Relaxed crystal structures

Na2HgF4 (I41/amd), relaxed in r2SCAN+rVV10:
{"group": "I4_1/amd", "origin": 2, "cell": {"a": 7.109, "c": 7.287}, "sites": [["Na", "8c", 0, 0, 0], ["Hg", "4b", 0, 0.25, 0.375], ["F", "16h", 0, 0.0578, 0.6971]]}

Na3SnF7 (Cm), relaxed in r2SCAN+rVV10:
{"group": "Cm", "cell": {"a": 7.594, "b": 7.461, "c": 6.176, "beta": 124.39}, "sites": [["Na", "2a", 0, 0, 0], ["Na", "4b", 0.0141, 0.2682, 0.5412], ["Sn", "2a", 0.4616, 0, 0.004], ["F", "2a", 0.1302, 0, 0.75], ["F", "2a", 0.3581, 0, 0.2461], ["F", "2a", 0.6605, 0, 0.8824], ["F", "4b", 0.1562, 0.3161, 0.2749], ["F", "4b", 0.3774, 0.2293, 0.7913]]}

Na3SnF7 (Imma), relaxed in r2SCAN+rVV10:
{"group": "Imma", "cell": {"a": 6.237, "b": 11.426, "c": 10.467}, "sites": [["Na", "4e", 0, 0.25, 0.4989], ["Na", "8g", 0.25, 0.1179, 0.25], ["Sn", "4a", 0, 0, 0], ["F", "4e", 0, 0.25, 0.2853], ["F", "8h", 0, 0.0173, 0.8118], ["F", "16j", 0.2273, 0.1179, 0.0252]]}

CsNa2F3 (Immm), relaxed in r2SCAN+rVV10:
{"group": "Immm", "cell": {"a": 3.938, "b": 4.503, "c": 11.446}, "sites": [["Cs", "2a", 0, 0, 0], ["Na", "4i", 0, 0, 0.308], ["F", "2c", 0.5, 0.5, 0], ["F", "4j", 0.5, 0, 0.2155]]}

Na5TlF8 (I-4), relaxed in r2SCAN+rVV10:
{"group": "I-4", "cell": {"a": 6.884, "c": 6.854}, "sites": [["Na", "2a", 0, 0, 0], ["Na", "8g", 0.1093, 0.2521, 0.636], ["Tl", "2c", 0, 0.5, 0.25], ["F", "8g", 0.0593, 0.3218, 0.9591], ["F", "8g", 0.0629, 0.1924, 0.3159]]}

Na5TlF8 (Immm), relaxed in r2SCAN+rVV10:
{"group": "Immm", "cell": {"a": 6.398, "b": 6.673, "c": 9.516}, "sites": [["Na", "2a", 0, 0, 0], ["Na", "8k", 0.25, 0.25, 0.25], ["Tl", "2d", 0.5, 0, 0.5], ["F", "4i", 0, 0, 0.2311], ["F", "4j", 0.5, 0, 0.268], ["F", "8n", 0.2244, 0.2615, 0]]}
